Relaxed structures from a DFT study of HfCp2Cl2 adsorbed on bare θ-TaN(0001), ending in Ta

They can include metastable forms and reference structures, such as a clean host or a free molecule. Learned potentials proposed many of the starting structures, and made any amorphous part.

A slab (C10Cl2H10HfN36Ta48), relaxed in vdW-DF2 with the first 36 atoms held:
107
Lattice="10.427 0 0 -5.2135 9.03 0 0 0 30.819" pbc="T T F"
Ta 0 0 5.137
Ta 5.214 0 5.137
Ta 2.606 1.505 5.137
Ta 7.82 1.505 5.137
Ta 0 3.01 5.137
Ta 5.214 3.01 5.137
Ta -2.606 4.515 5.137
Ta 2.606 4.515 5.137
Ta 0 6.02 5.137
Ta 5.213 6.02 5.137
Ta -2.606 7.525 5.137
Ta 2.606 7.525 5.137
N 3.475 0 6.616
N 8.689 0 6.616
N 0.869 1.505 6.616
N 6.083 1.505 6.616
N -1.738 3.01 6.616
N 3.475 3.01 6.616
N 0.869 4.515 6.616
N 6.083 4.515 6.616
N -1.738 6.02 6.616
N 3.475 6.02 6.616
N -4.345 7.525 6.616
N 0.869 7.525 6.616
Ta 0 0 8.095
Ta 5.214 0 8.095
Ta 2.606 1.505 8.095
Ta 7.82 1.505 8.095
Ta 0 3.01 8.095
Ta 5.214 3.01 8.095
Ta -2.606 4.515 8.095
Ta 2.606 4.515 8.095
Ta 0 6.02 8.095
Ta 5.213 6.02 8.095
Ta -2.606 7.525 8.095
Ta 2.606 7.525 8.095
N 0.867 1.498 9.579
N 6.082 1.504 9.573
N 3.473 3.008 9.576
N 8.689 3.007 9.571
N 0.87 4.515 9.575
N 6.08 4.513 9.573
N -1.738 6.024 9.577
N 3.474 6.023 9.581
N -4.345 7.527 9.585
N 0.872 7.527 9.577
N -1.739 9.026 9.583
N 3.481 9.026 9.587
Ta 7.819 4.513 11.046
Ta 5.215 0 11.061
Ta 2.608 1.5 11.065
Ta 7.825 1.5 11.056
Ta -0.001 3.004 11.051
Ta 5.208 3.006 11.052
Ta 2.604 4.519 11.06
Ta -0.001 6.026 11.054
Ta 5.208 6.018 11.06
Ta -2.607 7.527 11.079
Ta 2.609 7.526 11.077
Ta -5.212 9.027 11.088
N 0.871 1.504 12.516
N 6.088 1.516 12.505
N 3.466 3.012 12.503
N 8.686 3.013 12.498
N 0.87 4.515 12.495
N 6.092 4.484 12.471
N -1.738 6.014 12.5
N 3.451 6.035 12.525
N 0.871 7.531 12.516
N 6.077 7.521 12.562
N -1.734 9.026 12.552
N 3.488 9.023 12.555
Ta 5.249 0.003 13.992
Ta 2.542 1.555 14.007
Ta 7.802 1.559 14.018
Ta 0.031 3.041 13.983
Ta 5.248 3.017 14.004
Ta -2.575 4.521 13.987
Ta 2.578 4.477 14.035
Ta 0.025 6.012 13.986
Ta 5.248 5.965 13.972
Ta -0.008 0.017 14.147
Ta -2.649 7.454 14.063
Ta 2.59 7.541 14.115
C 8.583 0.229 15.83
Cl 3.564 0.099 15.923
H 7.943 1.166 16.054
Cl 4.216 4.563 16.118
H 1.75 7.696 16.355
C 2.782 8.025 16.512
C 9.918 0.359 16.597
H 0.011 1.308 16.59
Hf 5.512 6.965 16.738
H -1.69 6.545 17.024
H 7.324 4.275 17.099
C -2.552 6.371 17.645
C 7.131 5.16 17.687
C 3.385 7.875 17.796
C 4.5 8.745 17.896
C -3.107 7.269 18.6
H 2.984 7.259 18.59
C 6.117 5.307 18.681
H 10.218 0.006 18.803
H -2.756 8.268 18.809
H 5.391 4.559 18.96
C 6.243 6.598 19.252
H 5.619 7.006 20.032
